Relaxed structures: PbGeSeO6

A uniaxial stress strained PbGeSeO6 along [0001]. Positive strain is tensile. The atoms and the rest of the lattice relaxed, so that the only stress is the imposed one.

PbGeSeO6 (P312), relaxed in HSE06 (VASP):
{"group": "P312", "cell": {"a": 4.911, "c": 5.517}, "sites": [["Ge", "1d", "1/3", "2/3", 0.5], ["O", "6l", 0.3898, 0.0142, 0.6864], ["Pb", "1a", 0, 0, 0], ["Se", "1f", "2/3", "1/3", 0.5]]}

PbGeSeO6 (P312), relaxed in LDA (VASP):
{"group": "P312", "cell": {"a": 4.928, "c": 5.348}, "sites": [["Ge", "1d", "1/3", "2/3", 0.5], ["O", "6l", 0.3892, 0.0136, 0.6952], ["Pb", "1a", 0, 0, 0], ["Se", "1f", "2/3", "1/3", 0.5]]}

PbGeSeO6 (P312), relaxed in N12 (VASP):
{"group": "P312", "cell": {"a": 4.919, "c": 5.459}, "sites": [["Ge", "1d", "1/3", "2/3", 0.5], ["O", "6l", 0.3896, 0.0123, 0.6891], ["Pb", "1a", 0, 0, 0], ["Se", "1f", "2/3", "1/3", 0.5]]}

PbGeSeO6 (P312), -1.5% uniaxial strain along [0001], relaxed in HSE06 (VASP):
{"group": "P312", "cell": {"a": 4.924, "c": 5.434}, "sites": [["Ge", "1d", "1/3", "2/3", 0.5], ["O", "6l", 0.3909, 0.0142, 0.6888], ["Pb", "1a", 0, 0, 0], ["Se", "1f", "2/3", "1/3", 0.5]]}

PbGeSeO6 (P312), -1.5% uniaxial strain along [0001], relaxed in PBEsol (ABINIT):
{"group": "P312", "cell": {"a": 4.953, "c": 5.373}, "sites": [["Ge", "1d", "1/3", "2/3", 0.5], ["O", "6l", 0.3912, 0.0127, 0.6943], ["Pb", "1a", 0, 0, 0], ["Se", "1f", "2/3", "1/3", 0.5]]}

PbGeSeO6 (P312), -1.5% uniaxial strain along [0001], relaxed in r2SCAN (VASP):
{"group": "P312", "cell": {"a": 4.945, "c": 5.409}, "sites": [["Ge", "1d", "1/3", "2/3", 0.5], ["O", "6l", 0.3906, 0.0128, 0.6918], ["Pb", "1a", 0, 0, 0], ["Se", "1f", "2/3", "1/3", 0.5]]}

PbGeSeO6 (P312), -1.5% uniaxial strain along [0001], relaxed in LDA (VASP):
{"group": "P312", "cell": {"a": 4.943, "c": 5.268}, "sites": [["Ge", "1d", "1/3", "2/3", 0.5], ["O", "6l", 0.3907, 0.0137, 0.6979], ["Pb", "1a", 0, 0, 0], ["Se", "1f", "2/3", "1/3", 0.5]]}

PbGeSeO6 (P312), -1.5% uniaxial strain along [0001], relaxed in N12 (VASP):
{"group": "P312", "cell": {"a": 4.932, "c": 5.377}, "sites": [["Ge", "1d", "1/3", "2/3", 0.5], ["O", "6l", 0.3907, 0.0124, 0.6916], ["Pb", "1a", 0, 0, 0], ["Se", "1f", "2/3", "1/3", 0.5]]}

PbGeSeO6 (P312), -0.75% uniaxial strain along [0001], relaxed in HSE06 (VASP):
{"group": "P312", "cell": {"a": 4.917, "c": 5.476}, "sites": [["Ge", "1d", "1/3", "2/3", 0.5], ["O", "6l", 0.3903, 0.0142, 0.6875], ["Pb", "1a", 0, 0, 0], ["Se", "1f", "2/3", "1/3", 0.5]]}

PbGeSeO6 (P312), -0.75% uniaxial strain along [0001], relaxed in PBEsol (ABINIT):
{"group": "P312", "cell": {"a": 4.946, "c": 5.414}, "sites": [["Ge", "1d", "1/3", "2/3", 0.5], ["O", "6l", 0.3906, 0.0127, 0.693], ["Pb", "1a", 0, 0, 0], ["Se", "1f", "2/3", "1/3", 0.5]]}

PbGeSeO6 (P312), -0.75% uniaxial strain along [0001], relaxed in r2SCAN (VASP):
{"group": "P312", "cell": {"a": 4.938, "c": 5.45}, "sites": [["Ge", "1d", "1/3", "2/3", 0.5], ["O", "6l", 0.3899, 0.0128, 0.6905], ["Pb", "1a", 0, 0, 0], ["Se", "1f", "2/3", "1/3", 0.5]]}

PbGeSeO6 (P312), -0.75% uniaxial strain along [0001], relaxed in LDA (VASP):
{"group": "P312", "cell": {"a": 4.935, "c": 5.308}, "sites": [["Ge", "1d", "1/3", "2/3", 0.5], ["O", "6l", 0.39, 0.0137, 0.6966], ["Pb", "1a", 0, 0, 0], ["Se", "1f", "2/3", "1/3", 0.5]]}

PbGeSeO6 (P312), -0.75% uniaxial strain along [0001], relaxed in N12 (VASP):
{"group": "P312", "cell": {"a": 4.925, "c": 5.418}, "sites": [["Ge", "1d", "1/3", "2/3", 0.5], ["O", "6l", 0.3901, 0.0124, 0.6904], ["Pb", "1a", 0, 0, 0], ["Se", "1f", "2/3", "1/3", 0.5]]}

PbGeSeO6 (P312), +0.75% uniaxial strain along [0001], relaxed in HSE06 (VASP):
{"group": "P312", "cell": {"a": 4.905, "c": 5.559}, "sites": [["Ge", "1d", "1/3", "2/3", 0.5], ["O", "6l", 0.3892, 0.0141, 0.6852], ["Pb", "1a", 0, 0, 0], ["Se", "1f", "2/3", "1/3", 0.5]]}

PbGeSeO6 (P312), +0.75% uniaxial strain along [0001], relaxed in PBEsol (ABINIT):
{"group": "P312", "cell": {"a": 4.933, "c": 5.496}, "sites": [["Ge", "1d", "1/3", "2/3", 0.5], ["O", "6l", 0.3893, 0.0126, 0.6905], ["Pb", "1a", 0, 0, 0], ["Se", "1f", "2/3", "1/3", 0.5]]}

PbGeSeO6 (P312), +0.75% uniaxial strain along [0001], relaxed in r2SCAN (VASP):
{"group": "P312", "cell": {"a": 4.925, "c": 5.532}, "sites": [["Ge", "1d", "1/3", "2/3", 0.5], ["O", "6l", 0.3886, 0.0127, 0.6881], ["Pb", "1a", 0, 0, 0], ["Se", "1f", "2/3", "1/3", 0.5]]}

PbGeSeO6 (P312), +0.75% uniaxial strain along [0001], relaxed in LDA (VASP):
{"group": "P312", "cell": {"a": 4.921, "c": 5.389}, "sites": [["Ge", "1d", "1/3", "2/3", 0.5], ["O", "6l", 0.3885, 0.0136, 0.694], ["Pb", "1a", 0, 0, 0], ["Se", "1f", "2/3", "1/3", 0.5]]}

PbGeSeO6 (P312), +0.75% uniaxial strain along [0001], relaxed in N12 (VASP):
{"group": "P312", "cell": {"a": 4.912, "c": 5.5}, "sites": [["Ge", "1d", "1/3", "2/3", 0.5], ["O", "6l", 0.389, 0.0123, 0.6879], ["Pb", "1a", 0, 0, 0], ["Se", "1f", "2/3", "1/3", 0.5]]}

PbGeSeO6 (P312), +1.5% uniaxial strain along [0001], relaxed in HSE06 (VASP):
{"group": "P312", "cell": {"a": 4.9, "c": 5.6}, "sites": [["Ge", "1d", "1/3", "2/3", 0.5], ["O", "6l", 0.3887, 0.0141, 0.684], ["Pb", "1a", 0, 0, 0], ["Se", "1f", "2/3", "1/3", 0.5]]}

PbGeSeO6 (P312), +1.5% uniaxial strain along [0001], relaxed in PBEsol (ABINIT):
{"group": "P312", "cell": {"a": 4.927, "c": 5.537}, "sites": [["Ge", "1d", "1/3", "2/3", 0.5], ["O", "6l", 0.3887, 0.0126, 0.6892], ["Pb", "1a", 0, 0, 0], ["Se", "1f", "2/3", "1/3", 0.5]]}

PbGeSeO6 (P312), +1.5% uniaxial strain along [0001], relaxed in r2SCAN (VASP):
{"group": "P312", "cell": {"a": 4.919, "c": 5.573}, "sites": [["Ge", "1d", "1/3", "2/3", 0.5], ["O", "6l", 0.388, 0.0127, 0.6868], ["Pb", "1a", 0, 0, 0], ["Se", "1f", "2/3", "1/3", 0.5]]}

PbGeSeO6 (P312), +1.5% uniaxial strain along [0001], relaxed in LDA (VASP):
{"group": "P312", "cell": {"a": 4.914, "c": 5.429}, "sites": [["Ge", "1d", "1/3", "2/3", 0.5], ["O", "6l", 0.3878, 0.0136, 0.6927], ["Pb", "1a", 0, 0, 0], ["Se", "1f", "2/3", "1/3", 0.5]]}

PbGeSeO6 (P312), +1.5% uniaxial strain along [0001], relaxed in N12 (VASP):
{"group": "P312", "cell": {"a": 4.907, "c": 5.541}, "sites": [["Ge", "1d", "1/3", "2/3", 0.5], ["O", "6l", 0.3885, 0.0123, 0.6868], ["Pb", "1a", 0, 0, 0], ["Se", "1f", "2/3", "1/3", 0.5]]}

PbGeSeO6 (P312), +1.5% uniaxial strain along [0001], other dimensions held, relaxed in HSE06 (VASP):
{"group": "P312", "cell": {"a": 4.911, "c": 5.6}, "sites": [["Ge", "1d", "1/3", "2/3", 0.5], ["O", "6l", 0.3892, 0.0142, 0.6839], ["Pb", "1a", 0, 0, 0], ["Se", "1f", "2/3", "1/3", 0.5]]}

PbGeSeO6 (P312), +1.5% uniaxial strain along [0001], other dimensions held, relaxed in PBEsol (ABINIT):
{"group": "P312", "cell": {"a": 4.94, "c": 5.537}, "sites": [["Ge", "1d", "1/3", "2/3", 0.5], ["O", "6l", 0.3891, 0.0126, 0.6892], ["Pb", "1a", 0, 0, 0], ["Se", "1f", "2/3", "1/3", 0.5]]}

PbGeSeO6 (P312), +1.5% uniaxial strain along [0001], other dimensions held, relaxed in r2SCAN (VASP):
{"group": "P312", "cell": {"a": 4.931, "c": 5.573}, "sites": [["Ge", "1d", "1/3", "2/3", 0.5], ["O", "6l", 0.3885, 0.0127, 0.6868], ["Pb", "1a", 0, 0, 0], ["Se", "1f", "2/3", "1/3", 0.5]]}

PbGeSeO6 (P312), +1.5% uniaxial strain along [0001], other dimensions held, relaxed in LDA (VASP):
{"group": "P312", "cell": {"a": 4.928, "c": 5.429}, "sites": [["Ge", "1d", "1/3", "2/3", 0.5], ["O", "6l", 0.3883, 0.0136, 0.6926], ["Pb", "1a", 0, 0, 0], ["Se", "1f", "2/3", "1/3", 0.5]]}

PbGeSeO6 (P312), +1.5% uniaxial strain along [0001], other dimensions held, relaxed in N12 (VASP):
{"group": "P312", "cell": {"a": 4.919, "c": 5.541}, "sites": [["Ge", "1d", "1/3", "2/3", 0.5], ["O", "6l", 0.3889, 0.0123, 0.6867], ["Pb", "1a", 0, 0, 0], ["Se", "1f", "2/3", "1/3", 0.5]]}
